Relaxed crystal structures

EuGaSnH (P3m1), relaxed in r2SCAN:
{"group": "P3m1", "cell": {"a": 4.409, "c": 4.976}, "sites": [["Eu", "1a", 0, 0, 0], ["Ga", "1b", "1/3", "2/3", 0.3952], ["Sn", "1c", "2/3", "1/3", 0.5462], ["H", "1b", "1/3", "2/3", 0.048]]}

LaGa2H (P3m1), relaxed in r2SCAN:
{"group": "P3m1", "cell": {"a": 4.278, "c": 4.531}, "sites": [["La", "1a", 0, 0, 0], ["Ga", "1b", "1/3", "2/3", 0.4818], ["Ga", "1c", "2/3", "1/3", 0.5347], ["H", "1b", "1/3", "2/3", 0.0754]]}

LaGa2H (P-6m2), relaxed in r2SCAN:
{"group": "P-6m2", "cell": {"a": 4.274, "c": 4.502}, "sites": [["La", "1a", 0, 0, 0], ["Ga", "1d", "1/3", "2/3", 0.5], ["Ga", "1f", "2/3", "1/3", 0.5], ["H", "1c", "1/3", "2/3", 0]]}

LaGa2H (P3m1), relaxed in PBE:
{"group": "P3m1", "cell": {"a": 4.313, "c": 4.484}, "sites": [["La", "1a", 0, 0, 0], ["Ga", "1b", "1/3", "2/3", 0.4858], ["Ga", "1c", "2/3", "1/3", 0.5305], ["H", "1b", "1/3", "2/3", 0.0609]]}
